Relaxed surfaces of MnCo6As4 (P-6m2)

Miller indices refer to the conventional cell with roughly a = 6.8 Å, c = 3.5 Å. A slab's termination, or an adsorbate's site, needn't be the most stable one. Unless it was free, the lattice is the bulk crystal's, which may come from another functional.

A (10-11) slab (16 As, 24 Co and 4 Mn atoms, net moment 33.9 μB), relaxed in r2SCAN with the first 16 atoms held:
44
Lattice="6.8034 0 0 3.4017 6.8374 0 0 0 26.0467" pbc="T T F"
As 3.402 0.068 11.334
As 1.869 3.57 11.285
As 4.934 3.57 11.285
Co 4.747 5.882 11.937
Co 8.86 5.882 11.937
Co 2.03 1.63 12.427
Co 4.774 1.63 12.427
As 6.803 0.78 12.928
Co 3.402 3.875 13.119
Mn 6.803 3.52 13.327
Co 6.803 6.42 13.633
As 3.402 1.828 14.324
As 4.934 5.33 14.275
As 8.673 5.33 14.275
Co 1.345 0.805 14.926
Co 5.459 0.805 14.926
Co 3.402 0.53 7.426
Mn 6.803 0.441 7.899
As 1.957 2.066 8.159
As 4.846 2.066 8.159
As 6.803 5.261 8.181
Co 6.803 3.073 8.27
Co 2.11 4.23 9.05
Co 4.694 4.23 9.05
Co 5.42 6.798 9.409
Co 8.186 6.798 9.409
As 3.402 5.899 9.982
Co 3.402 2.151 10.113
Mn 6.803 1.782 10.433
Co 6.803 4.649 10.563
Co 2.048 3.415 15.495
Co 4.755 3.415 15.495
As 6.803 2.502 15.844
Co 3.402 5.709 16.056
Mn 6.803 5.251 16.286
Co 3.402 1.247 16.549
As 1.574 0.164 17.332
As 5.229 0.164 17.332
As 3.402 3.234 17.559
Co 1.24 2.418 17.814
Co 5.563 2.418 17.814
Co 4.868 4.849 17.921
Co 8.738 4.849 17.921
As 6.803 4.147 18.927

A (10-11) slab (32 As, 48 Co and 8 Mn atoms, net moment 68.8 μB), relaxed in r2SCAN with the first 32 atoms held:
88
Lattice="7.6368 0 0 1.5759 12.1824 0 0 0 26.2377" pbc="T T F"
As 6.182 3.076 11.334
As 2.364 3.264 11.285
As 0.999 6.008 11.285
As 3.152 9.167 11.334
As 6.97 9.355 11.285
As 5.605 12.099 11.285
Co 6.182 0.778 11.937
Co 4.35 4.461 11.937
Co 3.152 6.87 11.937
Co 8.956 10.553 11.937
Co 0.556 2.543 12.427
Co 6.97 5 12.427
Co 5.162 8.635 12.427
Co 3.94 11.091 12.427
As 0.699 0.348 12.928
As 5.305 6.439 12.928
Co 1.954 4.771 13.119
Co 6.56 10.863 13.119
Mn 3.152 1.568 13.327
Mn 7.758 7.659 13.327
Co 5.748 2.86 13.633
Co 2.717 8.951 13.633
As 5.605 0.701 14.275
As 7.758 3.86 14.324
As 3.94 4.048 14.275
As 2.575 6.792 14.275
As 4.728 9.951 14.324
As 8.546 10.139 14.275
Co 7.758 1.562 14.926
Co 5.926 5.246 14.926
Co 4.728 7.654 14.926
Co 2.895 11.337 14.926
Co 6.572 3.315 7.429
Mn 0.426 0.207 7.915
Mn 5.028 6.234 7.89
As 5.373 8.721 8.004
As 0.958 2.666 8.089
As 7.344 5.282 8.146
Co 2.725 1.331 8.217
As 4.711 2.314 8.172
Co 7.311 7.531 8.187
As 1.736 8.417 8.184
As 4.218 11.25 8.157
Co 2.856 3.697 9.03
Co 1.692 6.13 9.05
Co 7.348 9.806 8.97
Co 6.242 12.177 9.065
Co 6.705 1.783 9.411
Co 5.48 4.268 9.423
Co 3.654 7.898 9.397
Co 2.415 10.3 9.395
As 3.75 5.671 9.949
As 8.358 11.752 9.953
Co 8.066 3.991 10.089
Co 5.036 10.042 10.076
Mn 1.606 0.82 10.414
Mn 6.204 6.919 10.397
Co 1.134 8.193 10.546
Co 4.184 2.07 10.569
Co 2.148 3.342 15.517
Co 0.947 5.787 15.505
Co 6.755 9.446 15.497
Co 5.534 11.879 15.508
As 6.831 7.199 15.843
As 2.196 1.092 15.911
Co 3.602 5.587 16.068
Co 8.213 11.682 16.101
Mn 4.588 2.315 16.281
Mn 1.586 8.36 16.31
Co 7.253 3.697 16.536
Co 4.301 9.655 16.542
As 6.958 1.655 17.28
As 4.085 7.56 17.346
As 2.492 10.655 17.282
As 5.458 4.777 17.356
As 1.405 4.489 17.584
As 6.035 10.608 17.566
Co 7.343 6.073 17.816
Co 6.254 8.293 17.811
Co 1.544 2.205 17.864
Co 3.498 3.911 17.943
Co 4.281 12.091 17.863
Co 5.254 0.43 18.009
Co 2.207 6.516 17.961
Co 8.121 10.029 18.032
Co 0.218 0.115 18.607
As 3.675 1.831 18.866
As 8.339 7.945 18.945

A (20-21) slab (20 As, 30 Co and 5 Mn atoms, net moment 45.3 μB), relaxed in r2SCAN with the first 18 atoms held:
55
Lattice="6.8034 0 0 3.4017 9.1024 0 0 0 24.5332" pbc="T T F"
Co 2.057 4.418 10.291
Co 4.747 4.418 10.291
As 1.869 2.021 10.434
As 4.934 2.021 10.434
As 3.402 6.383 10.657
As 6.803 7.831 11.631
Co 6.803 5.484 11.716
Co 3.402 2.91 12.066
Co 2.03 0.564 12.15
Co 4.774 0.564 12.15
Mn 6.803 2.644 12.38
Co 4.747 7.062 12.536
Co 8.86 7.062 12.536
As 1.869 4.665 12.68
As 4.934 4.665 12.68
As 3.402 9.027 12.902
As 3.402 1.373 13.877
Co 6.803 8.128 13.961
As 6.803 2.679 6.667
Co 5.586 4.422 7.639
Co 8.021 4.422 7.639
Co 6.803 0.584 7.668
Co 6.803 6.688 7.737
Co 2.085 1.939 8.001
Co 4.719 1.939 8.001
As 5.344 8.564 8.001
As 8.263 8.564 8.001
Mn 3.402 6.758 8.092
As 3.402 4.032 8.171
Co 6.803 2.669 9.323
As 6.803 5.117 9.478
Co 3.402 0.288 9.763
Co 5.428 7.062 9.853
Co 8.178 7.062 9.853
Mn 3.402 9.097 10.146
Co 3.402 5.556 14.3
Co 2.045 3.232 14.44
Co 4.759 3.232 14.44
Co 1.359 0.588 14.768
Co 5.445 0.588 14.768
Mn 6.803 5.093 14.863
As 4.938 7.283 14.911
As 8.669 7.283 14.911
As 6.803 2.456 15.149
Co 3.402 1.589 16.204
As 3.402 3.946 16.36
Co 4.824 5.739 16.54
Co 8.782 5.739 16.54
Co 3.402 8.184 16.453
Mn 6.803 7.882 16.699
Co 1.313 3.138 16.915
Co 5.49 3.138 16.915
As 1.542 0.748 17.225
As 5.261 0.748 17.225
As 6.803 5.052 17.58

A (30-31) slab (28 As, 42 Co and 7 Mn atoms, net moment 61.7 μB), relaxed in r2SCAN with the first 29 atoms held:
77
Lattice="6.8034 0 0 3.4017 11.9594 0 0 0 26.753" pbc="T T F"
Co 3.402 3.221 11.385
Mn 6.803 3.019 11.743
As 1.869 5.06 11.659
As 4.934 5.06 11.659
As 6.803 10.992 11.743
Co 2.03 0.932 11.908
Co 4.774 0.932 11.908
Co 6.803 8.702 12.267
As 6.803 0.446 12.767
Co 4.747 10.407 12.777
Co 8.86 10.407 12.777
Co 3.402 6.24 13.095
As 4.934 8.079 13.368
As 8.673 8.079 13.368
As 3.402 2.051 13.452
Mn 6.803 6.038 13.452
Co 2.03 3.951 13.617
Co 4.774 3.951 13.617
Co 6.803 11.721 13.976
Co 1.345 1.466 14.486
Co 5.459 1.466 14.486
As 6.803 3.465 14.476
Co 3.402 9.259 14.804
As 4.934 11.098 15.077
As 8.673 11.098 15.077
As 3.402 5.07 15.161
Mn 6.803 9.057 15.161
Co 2.03 6.97 15.327
Co 4.774 6.97 15.327
Co 6.803 0.587 7.874
Co 6.803 9.147 8.144
As 6.803 4.803 8.196
As 5.253 11.024 8.174
As 8.354 11.024 8.174
Co 5.555 6.814 8.504
Co 8.052 6.814 8.504
Mn 3.402 8.706 8.706
As 3.402 6.153 8.918
Co 6.803 2.707 9.099
Co 2.028 4.286 9.422
Co 4.775 4.286 9.422
Co 3.402 0.101 9.685
As 1.954 1.947 9.82
As 4.849 1.947 9.82
As 6.803 7.917 10.113
Co 5.408 9.855 10.183
Co 8.199 9.855 10.183
Mn 3.402 11.89 10.182
Co 6.803 5.608 10.524
Co 2.143 7.354 10.958
Co 4.661 7.354 10.958
As 3.402 9.41 11.145
Co 3.402 2.785 15.655
Co 1.355 4.524 16.157
Co 5.449 4.524 16.157
As 6.803 6.455 16.181
Co 6.803 0.331 16.494
As 1.528 2.215 16.747
As 5.275 2.215 16.747
Mn 3.402 0.074 17.017
As 3.402 8.131 16.956
Co 4.761 10.027 17.081
Co 8.846 10.027 17.081
Co 3.402 5.807 17.379
Co 5.454 7.452 17.764
Co 8.153 7.452 17.764
Co 6.803 3.445 18.105
As 6.803 9.358 18.073
Mn 3.402 3.234 18.403
As 1.537 5.194 18.536
As 5.266 5.194 18.536
As 3.402 11.305 18.655
Co 1.335 1.33 18.799
Co 5.468 1.33 18.799
Co 5.63 11.142 19.134
Co 7.977 11.142 19.134
As 3.402 1.103 20.031

A (11-21) slab (20 As, 30 Co and 5 Mn atoms, net moment 45.8 μB), relaxed in r2SCAN with the first 22 atoms held:
55
Lattice="7.6368 0 0 -1.4546 7.497 0 0 0 25.6988" pbc="T T F"
Co 4.606 1.279 10.764
As 6.759 2.329 11.018
Co 1.142 6.961 11.018
Co -0.257 4.642 11.272
Co 2.364 4.708 11.998
As 4.029 3.19 12.112
Mn 1.576 1.911 12.233
Co 4.984 5.398 12.233
As 3.152 6.909 12.233
As -0.667 6.756 12.353
Co 6.617 0.605 12.467
Co 6.182 3.19 13.193
Co 4.172 1.375 13.447
As 0.699 4.24 13.447
Co 1.319 6.554 13.701
Co 3.94 6.619 14.427
As 5.605 5.101 14.541
As 6.182 1.323 14.661
Mn 3.152 3.822 14.661
Co -1.077 7.309 14.661
As 2.364 1.17 14.782
Co 0.556 2.516 14.896
As -0.437 6.811 6.947
As -0.092 3.141 7.183
Co 1.905 1.597 7.422
As 3.843 3.231 7.38
Co 7.141 0.938 7.576
Mn 4.784 5.774 7.623
Co 1.893 4.338 7.674
Co 1.55 6.875 8.323
As 5.113 0.469 8.509
Co -0.427 5.035 8.514
Co 5.722 2.774 8.775
Co 0.697 2.771 9.474
As 2.486 1.312 9.688
Mn -1.258 7.387 9.715
Co 3.392 3.501 9.804
As 1.55 4.992 9.821
As 5.397 4.824 9.938
Co 3.567 6.206 10.026
Co 0.09 5.117 15.582
As 2.228 6.181 15.783
Co 5.72 3.31 15.94
Co 4.342 1 16.156
Co 6.866 0.916 16.839
Co 1.938 1.571 17.033
Mn 4.564 5.736 16.967
Co 1.957 4.382 17.134
As -0.611 6.899 17.148
As 0.172 2.975 17.304
As 3.796 3.061 17.328
Co 1.67 6.854 17.889
Co -0.929 4.792 17.964
Co 5.756 2.592 18.336
As 5.192 0.309 18.378
